Relaxed structures from a DFT study of CoCp(CO)2 adsorbed on Ru(0001), with a full layer of H in fcc hollows

They can include metastable forms and reference structures, such as a clean host or a free molecule. Learned potentials proposed many of the starting structures, and made any amorphous part.

A slab (C7CoH21O2Ru64), relaxed in r2SCAN+rVV10 with the first 32 atoms held:
95
Lattice="10.788 0 0 -5.394 9.3427 0 0 0 28" pbc="T T F"
Ru 0 1.557 5
Ru 2.697 1.557 5
Ru 5.394 1.557 5
Ru 8.091 1.557 5
Ru -1.349 3.893 5
Ru 1.349 3.893 5
Ru 4.045 3.893 5
Ru 6.743 3.893 5
Ru -2.697 6.229 5
Ru 0 6.229 5
Ru 2.697 6.229 5
Ru 5.394 6.229 5
Ru -4.045 8.564 5
Ru -1.349 8.564 5
Ru 1.349 8.564 5
Ru 4.045 8.564 5
Ru 1.349 0.779 7.126
Ru 4.045 0.779 7.126
Ru 6.743 0.779 7.126
Ru 9.44 0.779 7.126
Ru 0 3.114 7.126
Ru 2.697 3.114 7.126
Ru 5.394 3.114 7.126
Ru 8.091 3.114 7.126
Ru -1.349 5.45 7.126
Ru 1.349 5.45 7.126
Ru 4.045 5.45 7.126
Ru 6.743 5.45 7.126
Ru -2.697 7.786 7.126
Ru 0 7.786 7.126
Ru 2.697 7.786 7.126
Ru 5.394 7.786 7.126
Ru 0.005 1.554 9.232
Ru 2.702 1.554 9.234
Ru 5.399 1.554 9.232
Ru 8.096 1.555 9.232
Ru -1.344 3.89 9.231
Ru 1.354 3.89 9.233
Ru 4.051 3.89 9.229
Ru 6.747 3.889 9.231
Ru -2.692 6.226 9.231
Ru 0.005 6.226 9.232
Ru 2.702 6.226 9.233
Ru 5.399 6.227 9.233
Ru -4.041 8.562 9.234
Ru -1.344 8.562 9.231
Ru 1.354 8.562 9.232
Ru 4.052 8.561 9.235
Ru 1.357 0.775 11.334
Ru 4.053 0.774 11.338
Ru 6.751 0.774 11.337
Ru 9.448 0.775 11.339
Ru 0.008 3.11 11.337
Ru 2.704 3.11 11.337
Ru 5.401 3.108 11.336
Ru 8.099 3.109 11.337
Ru -1.34 5.444 11.336
Ru 1.357 5.447 11.338
Ru 4.051 5.445 11.337
Ru 6.753 5.447 11.334
Ru -2.689 7.783 11.337
Ru 0.01 7.783 11.337
Ru 2.705 7.781 11.336
Ru 5.402 7.782 11.346
H 8.104 0.003 12.37
H 10.785 0.003 12.367
H -1.338 2.328 12.376
H 1.361 2.342 12.365
H 4.056 2.328 12.375
H 6.752 2.332 12.374
H -2.686 4.667 12.373
H 0.008 4.667 12.374
H 2.708 4.669 12.376
H 5.398 4.664 12.361
H -4.026 6.996 12.369
H -1.332 7.001 12.365
H 1.352 7 12.373
H 4.053 6.986 12.366
H -2.684 9.333 12.374
H 0.013 9.336 12.375
H 6.253 5.114 14.443
H -2.376 6.713 14.491
O 1.176 1.122 14.915
O 3.162 8.015 14.952
C 0.926 0.023 15.144
C 4.288 7.902 15.16
C 6.564 5.747 15.26
C -3.096 6.584 15.284
Co 5.957 7.734 15.537
C 5.863 5.923 16.503
C -3.092 7.277 16.545
H 4.939 5.433 16.771
H -2.36 8.009 16.851
C 6.587 6.836 17.314
H 6.321 7.168 18.305

A slab (C7CoH21O2Ru64), relaxed in r2SCAN+rVV10 with the first 32 atoms held:
95
Lattice="10.788 0 0 -5.394 9.3427 0 0 0 28" pbc="T T F"
Ru 0 1.557 5
Ru 2.697 1.557 5
Ru 5.394 1.557 5
Ru 8.091 1.557 5
Ru -1.349 3.893 5
Ru 1.349 3.893 5
Ru 4.045 3.893 5
Ru 6.743 3.893 5
Ru -2.697 6.229 5
Ru 0 6.229 5
Ru 2.697 6.229 5
Ru 5.394 6.229 5
Ru -4.045 8.564 5
Ru -1.349 8.564 5
Ru 1.349 8.564 5
Ru 4.045 8.564 5
Ru 1.349 0.779 7.126
Ru 4.045 0.779 7.126
Ru 6.743 0.779 7.126
Ru 9.44 0.779 7.126
Ru 0 3.114 7.126
Ru 2.697 3.114 7.126
Ru 5.394 3.114 7.126
Ru 8.091 3.114 7.126
Ru -1.349 5.45 7.126
Ru 1.349 5.45 7.126
Ru 4.045 5.45 7.126
Ru 6.743 5.45 7.126
Ru -2.697 7.786 7.126
Ru 0 7.786 7.126
Ru 2.697 7.786 7.126
Ru 5.394 7.786 7.126
Ru 0.006 1.555 9.23
Ru 2.701 1.554 9.23
Ru 5.399 1.554 9.232
Ru 8.097 1.554 9.233
Ru -1.343 3.89 9.234
Ru 1.353 3.892 9.235
Ru 4.051 3.89 9.232
Ru 6.748 3.89 9.233
Ru -2.691 6.227 9.232
Ru 0.006 6.225 9.234
Ru 2.701 6.226 9.233
Ru 5.399 6.226 9.23
Ru -4.041 8.561 9.233
Ru -1.344 8.562 9.232
Ru 1.354 8.561 9.231
Ru 4.051 8.561 9.233
Ru 1.356 0.773 11.337
Ru 4.054 0.774 11.337
Ru 6.751 0.775 11.336
Ru 9.446 0.774 11.337
Ru 0.005 3.11 11.339
Ru 2.706 3.11 11.335
Ru 5.402 3.107 11.337
Ru 8.099 3.11 11.338
Ru -1.34 5.446 11.335
Ru 1.354 5.447 11.345
Ru 4.055 5.447 11.333
Ru 6.752 5.447 11.336
Ru -2.689 7.78 11.337
Ru 0.008 7.782 11.338
Ru 2.705 7.782 11.335
Ru 5.402 7.781 11.338
H -1.338 2.333 12.377
H 1.357 2.331 12.369
H 4.055 2.332 12.376
H 6.752 2.332 12.375
H 0.007 4.65 12.369
H 2.714 4.659 12.357
H 5.409 4.665 12.367
H 8.092 4.663 12.37
H -4.033 7.001 12.376
H -1.334 7.013 12.368
H 1.351 7.016 12.368
H 4.053 7 12.375
H -5.382 9.335 12.374
H -2.688 9.337 12.374
H 0.007 9.333 12.373
H 2.712 9.339 12.368
H 4.099 5.088 14.394
H 2.168 3.22 14.495
O -1.216 5.63 14.911
O 1.704 8.621 14.991
C -0.091 5.7 15.14
C 3.439 4.891 15.225
C 1.655 7.489 15.188
C 2.431 3.914 15.279
Co 1.578 5.808 15.537
C 3.405 5.621 16.462
C 1.776 4.028 16.557
H 4.043 6.455 16.71
H 0.942 3.427 16.885
C 2.405 5.057 17.302
H 2.144 5.383 18.296

A slab (C7CoH21O2Ru64), relaxed in r2SCAN+rVV10 with the first 32 atoms held:
95
Lattice="10.788 0 0 -5.394 9.3427 0 0 0 28" pbc="T T F"
Ru 0 1.557 5
Ru 2.697 1.557 5
Ru 5.394 1.557 5
Ru 8.091 1.557 5
Ru -1.349 3.893 5
Ru 1.349 3.893 5
Ru 4.045 3.893 5
Ru 6.743 3.893 5
Ru -2.697 6.229 5
Ru 0 6.229 5
Ru 2.697 6.229 5
Ru 5.394 6.229 5
Ru -4.045 8.564 5
Ru -1.349 8.564 5
Ru 1.349 8.564 5
Ru 4.045 8.564 5
Ru 1.349 0.779 7.126
Ru 4.045 0.779 7.126
Ru 6.743 0.779 7.126
Ru 9.44 0.779 7.126
Ru 0 3.114 7.126
Ru 2.697 3.114 7.126
Ru 5.394 3.114 7.126
Ru 8.091 3.114 7.126
Ru -1.349 5.45 7.126
Ru 1.349 5.45 7.126
Ru 4.045 5.45 7.126
Ru 6.743 5.45 7.126
Ru -2.697 7.786 7.126
Ru 0 7.786 7.126
Ru 2.697 7.786 7.126
Ru 5.394 7.786 7.126
Ru 0.006 1.555 9.235
Ru 2.702 1.555 9.233
Ru 5.399 1.555 9.231
Ru 8.097 1.555 9.231
Ru -1.342 3.889 9.233
Ru 1.352 3.889 9.236
Ru 4.051 3.89 9.231
Ru 6.747 3.891 9.231
Ru -2.692 6.226 9.229
Ru 0.005 6.226 9.233
Ru 2.702 6.225 9.232
Ru 5.399 6.226 9.231
Ru -4.041 8.562 9.234
Ru -1.344 8.561 9.233
Ru 1.354 8.562 9.233
Ru 4.051 8.561 9.231
Ru 1.357 0.774 11.334
Ru 4.052 0.774 11.337
Ru 6.749 0.775 11.337
Ru 9.448 0.774 11.337
Ru 0.009 3.11 11.347
Ru 2.705 3.109 11.339
Ru 5.401 3.111 11.337
Ru 8.099 3.107 11.333
Ru -1.339 5.449 11.336
Ru 1.355 5.447 11.336
Ru 4.053 5.446 11.337
Ru 6.748 5.448 11.336
Ru -2.689 7.782 11.337
Ru 0.008 7.78 11.338
Ru 2.705 7.779 11.338
Ru 5.402 7.781 11.338
H 1.373 2.339 12.369
H 4.053 2.331 12.376
H 6.753 2.33 12.373
H 9.44 2.326 12.368
H -2.687 4.671 12.357
H -0.003 4.676 12.367
H 2.712 4.659 12.368
H 5.407 4.666 12.375
H -4.037 7.002 12.375
H -1.337 6.999 12.376
H 1.361 7.008 12.374
H 4.053 7 12.375
H -5.391 9.336 12.372
H -2.677 9.33 12.367
H 0.013 9.339 12.374
H 2.706 9.333 12.369
H 8.221 1.297 14.45
H 8.103 3.982 14.504
O 1.621 0.72 14.916
O 1.417 4.913 14.932
C 0.834 1.528 15.139
C 0.71 4.031 15.146
C 8.524 1.936 15.265
C 8.462 3.339 15.293
Co -0.338 2.722 15.531
C 9.112 1.501 16.503
C -1.781 3.777 16.552
H 9.316 0.474 16.768
H -1.671 4.807 16.857
C -1.418 2.638 17.315
H -0.985 2.637 18.302

A slab (C7CoH21O2Ru64), relaxed in r2SCAN+rVV10 with the first 32 atoms held:
95
Lattice="10.788 0 0 -5.394 9.3427 0 0 0 28" pbc="T T F"
Ru 0 1.557 5
Ru 2.697 1.557 5
Ru 5.394 1.557 5
Ru 8.091 1.557 5
Ru -1.349 3.893 5
Ru 1.349 3.893 5
Ru 4.045 3.893 5
Ru 6.743 3.893 5
Ru -2.697 6.229 5
Ru 0 6.229 5
Ru 2.697 6.229 5
Ru 5.394 6.229 5
Ru -4.045 8.564 5
Ru -1.349 8.564 5
Ru 1.349 8.564 5
Ru 4.045 8.564 5
Ru 1.349 0.779 7.126
Ru 4.045 0.779 7.126
Ru 6.743 0.779 7.126
Ru 9.44 0.779 7.126
Ru 0 3.114 7.126
Ru 2.697 3.114 7.126
Ru 5.394 3.114 7.126
Ru 8.091 3.114 7.126
Ru -1.349 5.45 7.126
Ru 1.349 5.45 7.126
Ru 4.045 5.45 7.126
Ru 6.743 5.45 7.126
Ru -2.697 7.786 7.126
Ru 0 7.786 7.126
Ru 2.697 7.786 7.126
Ru 5.394 7.786 7.126
Ru 0.006 1.555 9.231
Ru 2.702 1.555 9.234
Ru 5.399 1.555 9.233
Ru 8.096 1.554 9.232
Ru -1.344 3.89 9.231
Ru 1.354 3.891 9.234
Ru 4.049 3.889 9.236
Ru 6.747 3.891 9.232
Ru -2.692 6.225 9.232
Ru 0.005 6.226 9.233
Ru 2.702 6.226 9.232
Ru 5.399 6.226 9.231
Ru -4.04 8.561 9.231
Ru -1.344 8.561 9.229
Ru 1.353 8.561 9.232
Ru 4.051 8.561 9.231
Ru 1.354 0.775 11.334
Ru 4.056 0.774 11.336
Ru 6.75 0.776 11.338
Ru 9.446 0.772 11.337
Ru 0.007 3.111 11.338
Ru 2.705 3.111 11.346
Ru 5.401 3.109 11.335
Ru 8.096 3.112 11.336
Ru -1.34 5.445 11.338
Ru 1.356 5.445 11.334
Ru 4.052 5.446 11.339
Ru 6.75 5.445 11.337
Ru -2.689 7.779 11.336
Ru 0.008 7.782 11.337
Ru 2.704 7.781 11.336
Ru 5.401 7.781 11.337
H -1.344 2.33 12.365
H 1.348 2.324 12.368
H 4.057 2.313 12.365
H 6.759 2.329 12.374
H -2.689 4.664 12.375
H 0.007 4.661 12.375
H 2.72 4.677 12.369
H 5.4 4.674 12.369
H -4.033 7.003 12.374
H -1.339 6.999 12.375
H 1.357 7.012 12.366
H 4.054 6.999 12.376
H -5.385 9.338 12.374
H -2.68 9.335 12.36
H 0.01 9.34 12.376
H 2.709 9.338 12.374
H 1.844 0.429 14.416
H -0.288 2.061 14.505
O 4.983 3.308 14.939
O 1.599 5.776 14.938
C 1.553 1.058 15.242
C 3.859 3.196 15.156
C 1.838 4.673 15.156
C 0.438 1.911 15.29
Co 2.19 3.034 15.538
C 2.27 1.208 16.479
C 0.457 2.588 16.56
H 3.188 0.7 16.731
H -0.26 3.327 16.882
C 1.567 2.122 17.31
H 1.851 2.437 18.302

A slab (C7CoH21O2Ru64), relaxed in r2SCAN+rVV10 with the first 32 atoms held:
95
Lattice="10.788 0 0 -5.394 9.3427 0 0 0 28" pbc="T T F"
Ru 0 1.557 5
Ru 2.697 1.557 5
Ru 5.394 1.557 5
Ru 8.091 1.557 5
Ru -1.349 3.893 5
Ru 1.349 3.893 5
Ru 4.045 3.893 5
Ru 6.743 3.893 5
Ru -2.697 6.229 5
Ru 0 6.229 5
Ru 2.697 6.229 5
Ru 5.394 6.229 5
Ru -4.045 8.564 5
Ru -1.349 8.564 5
Ru 1.349 8.564 5
Ru 4.045 8.564 5
Ru 1.349 0.779 7.126
Ru 4.045 0.779 7.126
Ru 6.743 0.779 7.126
Ru 9.44 0.779 7.126
Ru 0 3.114 7.126
Ru 2.697 3.114 7.126
Ru 5.394 3.114 7.126
Ru 8.091 3.114 7.126
Ru -1.349 5.45 7.126
Ru 1.349 5.45 7.126
Ru 4.045 5.45 7.126
Ru 6.743 5.45 7.126
Ru -2.697 7.786 7.126
Ru 0 7.786 7.126
Ru 2.697 7.786 7.126
Ru 5.394 7.786 7.126
Ru 2.688 1.539 9.234
Ru 8.098 1.555 9.234
Ru -1.344 3.888 9.227
Ru 1.351 3.882 9.226
Ru 4.052 3.896 9.223
Ru 6.749 3.889 9.211
Ru -2.694 6.236 9.242
Ru 0.007 6.229 9.224
Ru 2.7 6.228 9.233
Ru 5.395 6.223 9.225
Ru -4.036 8.582 9.231
Ru -1.354 8.568 9.239
Ru 1.353 8.56 9.222
Ru 4.056 8.569 9.225
Ru 0.031 1.538 9.257
Ru 5.387 1.547 9.251
Ru 6.748 0.774 11.335
Ru 9.42 0.765 11.327
Ru -0.001 3.139 11.322
Ru 2.704 3.141 11.313
Ru 5.412 3.128 11.319
Ru 8.09 3.117 11.325
Ru -1.342 5.446 11.326
Ru 1.349 5.449 11.33
Ru 4.052 5.444 11.338
Ru 6.737 5.431 11.323
Ru -2.696 7.789 11.327
Ru 0.011 7.785 11.325
Ru 2.696 7.787 11.33
Ru 5.381 7.769 11.323
Ru 4.048 0.772 11.354
Ru 1.335 0.781 11.883
H 9.427 2.34 12.345
H 4.07 2.383 12.295
H -1.287 6.979 12.333
H 6.685 6.967 12.323
H 8.083 0.002 12.38
H 6.743 2.326 12.367
H 1.389 2.52 12.385
H -2.69 4.682 12.366
H -0.011 4.68 12.378
H 2.708 4.676 12.371
H 5.405 4.669 12.385
H 1.356 7.004 12.369
H 4.045 6.998 12.367
H 5.261 9.212 12.406
H 0.039 9.324 12.37
H -2.544 9.237 12.609
C 0.944 1.056 13.803
H -2.75 6.54 13.962
Co 2.584 0.141 14.298
O 0.141 1.522 14.526
C 3.428 1.642 14.5
C -2.76 7.337 14.686
O 3.945 2.603 14.849
H -0.596 7.745 14.995
H 5.84 7.691 14.964
C -3.933 7.94 15.233
C -1.625 7.957 15.239
C -2.097 8.955 16.149
C -3.526 8.923 16.165
H 1.223 0.237 16.726
H 3.916 0.272 16.738

A slab (C7CoH21O2Ru64), relaxed in rev-vdW-DF2 with the first 32 atoms held:
95
Lattice="10.8452 0 0 -5.4226 9.3922 0 0 0 28.1484" pbc="T T F"
Ru 0 1.565 5.027
Ru 2.711 1.565 5.027
Ru 5.423 1.565 5.027
Ru 8.134 1.565 5.027
Ru -1.356 3.914 5.027
Ru 1.356 3.914 5.027
Ru 4.066 3.914 5.027
Ru 6.779 3.914 5.027
Ru -2.711 6.262 5.027
Ru 0 6.262 5.027
Ru 2.711 6.262 5.027
Ru 5.423 6.262 5.027
Ru -4.066 8.609 5.027
Ru -1.356 8.609 5.027
Ru 1.356 8.609 5.027
Ru 4.066 8.609 5.027
Ru 1.356 0.783 7.164
Ru 4.066 0.783 7.164
Ru 6.779 0.783 7.164
Ru 9.49 0.783 7.164
Ru 0 3.131 7.164
Ru 2.711 3.131 7.164
Ru 5.423 3.131 7.164
Ru 8.134 3.131 7.164
Ru -1.356 5.479 7.164
Ru 1.356 5.479 7.164
Ru 4.066 5.479 7.164
Ru 6.779 5.479 7.164
Ru -2.711 7.827 7.164
Ru 0 7.827 7.164
Ru 2.711 7.827 7.164
Ru 5.423 7.827 7.164
Ru 0.005 1.563 9.28
Ru 2.717 1.564 9.282
Ru 5.428 1.562 9.281
Ru 8.139 1.563 9.281
Ru -1.351 3.911 9.279
Ru 1.362 3.911 9.281
Ru 4.071 3.91 9.282
Ru 6.783 3.911 9.281
Ru -2.706 6.259 9.281
Ru 0.005 6.259 9.281
Ru 2.716 6.259 9.28
Ru 5.428 6.259 9.28
Ru -4.062 8.606 9.279
Ru -1.351 8.607 9.279
Ru 1.36 8.607 9.281
Ru 4.072 8.607 9.281
Ru 1.361 0.778 11.392
Ru 4.076 0.779 11.396
Ru 6.785 0.78 11.397
Ru 9.496 0.777 11.396
Ru 0.006 3.128 11.394
Ru 2.72 3.129 11.403
Ru 5.429 3.126 11.393
Ru 8.139 3.128 11.396
Ru -1.348 5.474 11.397
Ru 1.363 5.475 11.393
Ru 4.074 5.475 11.396
Ru 6.785 5.475 11.396
Ru -2.705 7.822 11.395
Ru 0.008 7.823 11.396
Ru 2.718 7.823 11.395
Ru 5.429 7.822 11.396
H -1.347 2.344 12.438
H 1.355 2.34 12.43
H 4.078 2.331 12.438
H 6.793 2.342 12.44
H -2.704 4.69 12.443
H 0.011 4.688 12.443
H 2.726 4.701 12.438
H 5.428 4.697 12.438
H -4.056 7.04 12.442
H -1.347 7.037 12.442
H 1.362 7.041 12.437
H 4.077 7.036 12.442
H -5.413 9.388 12.441
H -2.699 9.388 12.434
H 0.009 9.389 12.444
H 2.722 9.388 12.442
H 1.831 0.765 14.477
H -0.109 2.637 14.645
O 5.309 3.274 15.085
O 2.201 6.11 15.142
C 1.619 1.401 15.333
C 4.172 3.277 15.309
C 2.315 4.975 15.341
C 0.607 2.377 15.421
Co 2.486 3.29 15.69
C 2.36 1.426 16.571
C 0.713 3.005 16.72
H 3.22 0.802 16.799
H 0.079 3.812 17.078
C 1.768 2.386 17.446
H 2.091 2.629 18.453

A slab (C7CoH21O2Ru64), relaxed in vdW-DF2 with the first 32 atoms held:
95
Lattice="11.1785 0 0 -5.5893 9.6809 0 0 0 29.0136" pbc="T T F"
Ru 0 1.613 5.181
Ru 2.795 1.613 5.181
Ru 5.589 1.613 5.181
Ru 8.384 1.613 5.181
Ru -1.398 4.034 5.181
Ru 1.398 4.034 5.181
Ru 4.191 4.034 5.181
Ru 6.987 4.034 5.181
Ru -2.795 6.455 5.181
Ru 0 6.455 5.181
Ru 2.795 6.455 5.181
Ru 5.589 6.455 5.181
Ru -4.191 8.874 5.181
Ru -1.398 8.874 5.181
Ru 1.398 8.874 5.181
Ru 4.191 8.874 5.181
Ru 1.398 0.807 7.384
Ru 4.191 0.807 7.384
Ru 6.987 0.807 7.384
Ru 9.782 0.807 7.384
Ru 0 3.227 7.384
Ru 2.795 3.227 7.384
Ru 5.589 3.227 7.384
Ru 8.384 3.227 7.384
Ru -1.398 5.647 7.384
Ru 1.398 5.647 7.384
Ru 4.191 5.647 7.384
Ru 6.987 5.647 7.384
Ru -2.795 8.068 7.384
Ru 0 8.068 7.384
Ru 2.795 8.068 7.384
Ru 5.589 8.068 7.384
Ru 0.006 1.611 9.564
Ru 2.8 1.611 9.566
Ru 5.595 1.61 9.567
Ru 8.389 1.611 9.566
Ru -1.392 4.031 9.565
Ru 1.403 4.031 9.566
Ru 4.197 4.03 9.568
Ru 6.992 4.031 9.566
Ru -2.789 6.451 9.566
Ru 0.005 6.451 9.566
Ru 2.8 6.451 9.566
Ru 5.595 6.451 9.565
Ru -4.186 8.87 9.564
Ru -1.392 8.871 9.564
Ru 1.402 8.871 9.567
Ru 4.198 8.871 9.565
Ru 1.403 0.802 11.741
Ru 4.2 0.803 11.747
Ru 6.993 0.804 11.748
Ru 9.787 0.802 11.746
Ru 0.005 3.226 11.744
Ru 5.595 3.224 11.745
Ru 8.389 3.224 11.748
Ru -1.39 5.643 11.748
Ru 1.404 5.644 11.741
Ru 4.198 5.644 11.748
Ru 6.992 5.643 11.748
Ru -2.788 8.063 11.747
Ru 0.006 8.064 11.747
Ru 2.801 8.064 11.747
Ru 5.595 8.063 11.747
Ru 2.802 3.225 11.751
H 5.595 -0.001 12.773
H -1.391 2.416 12.769
H 1.396 2.413 12.758
H 4.198 2.407 12.765
H 6.997 2.417 12.77
H -2.79 4.836 12.771
H 0.004 4.834 12.77
H 2.809 4.844 12.766
H 5.591 4.842 12.768
H -4.184 7.259 12.771
H -1.392 7.255 12.771
H 1.403 7.263 12.764
H 4.198 7.255 12.772
H -5.582 9.68 12.77
H -2.788 9.679 12.767
H 2.803 9.679 12.771
H -0.201 2.004 15.005
H 2.022 0.482 15.076
O 1.512 5.969 15.525
O 5.072 3.485 15.551
C 0.486 1.907 15.83
C 3.939 3.376 15.772
C 1.8 4.871 15.759
C 1.647 1.111 15.868
Co 2.222 3.201 16.149
C 0.395 2.611 17.093
C 2.28 1.313 17.158
H -0.385 3.306 17.362
H 3.194 0.842 17.482
C 1.475 2.199 17.931
H 1.67 2.531 18.936
